Relaxed crystal structures

Ba4SiN4 (P-43n), relaxed in r2SCAN+rVV10:
{"group": "P-43n", "cell": {"a": 11.118}, "sites": [["Ba", "8e", 0.1582, 0.1582, 0.1582], ["Ba", "24i", 0.0777, 0.3425, 0.8612], ["Si", "2a", 0, 0, 0], ["Si", "6c", 0.25, 0.5, 0], ["N", "8e", 0.4067, 0.4067, 0.4067], ["N", "24i", 0.1019, 0.3395, 0.5884]]}

Ca4(CN2)N2 (Pnma), relaxed in r2SCAN+rVV10:
{"group": "Pnma", "cell": {"a": 11.137, "b": 3.573, "c": 13.784}, "sites": [["Ca", "4c", 0.2033, 0.25, 0.1427], ["Ca", "4c", 0.1117, 0.25, 0.4954], ["Ca", "4c", 0.5189, 0.25, 0.7824], ["Ca", "4c", 0.4225, 0.25, 0.4348], ["C", "4c", 0.746, 0.25, 0.6425], ["N", "4c", 0.4446, 0.25, 0.1094], ["N", "4c", 0.4426, 0.25, 0.6085], ["N", "4c", 0.744, 0.25, 0.5525], ["N", "4c", 0.7427, 0.25, 0.7311]]}

Sr4(CN2)N2 (Pnma), relaxed in r2SCAN+rVV10:
{"group": "Pnma", "cell": {"a": 12.269, "b": 3.803, "c": 14.188}, "sites": [["Sr", "4c", 0.087, 0.25, 0.191], ["Sr", "4c", 0.1655, 0.25, 0.7615], ["Sr", "4c", 0.3889, 0.25, 0.9083], ["Sr", "4c", 0.3747, 0.25, 0.4708], ["C", "4c", 0.3495, 0.25, 0.1012], ["N", "4c", 0.0163, 0.25, 0.8787], ["N", "4c", 0.2175, 0.25, 0.3355], ["N", "4c", 0.2559, 0.25, 0.0699], ["N", "4c", 0.4448, 0.25, 0.1302]]}
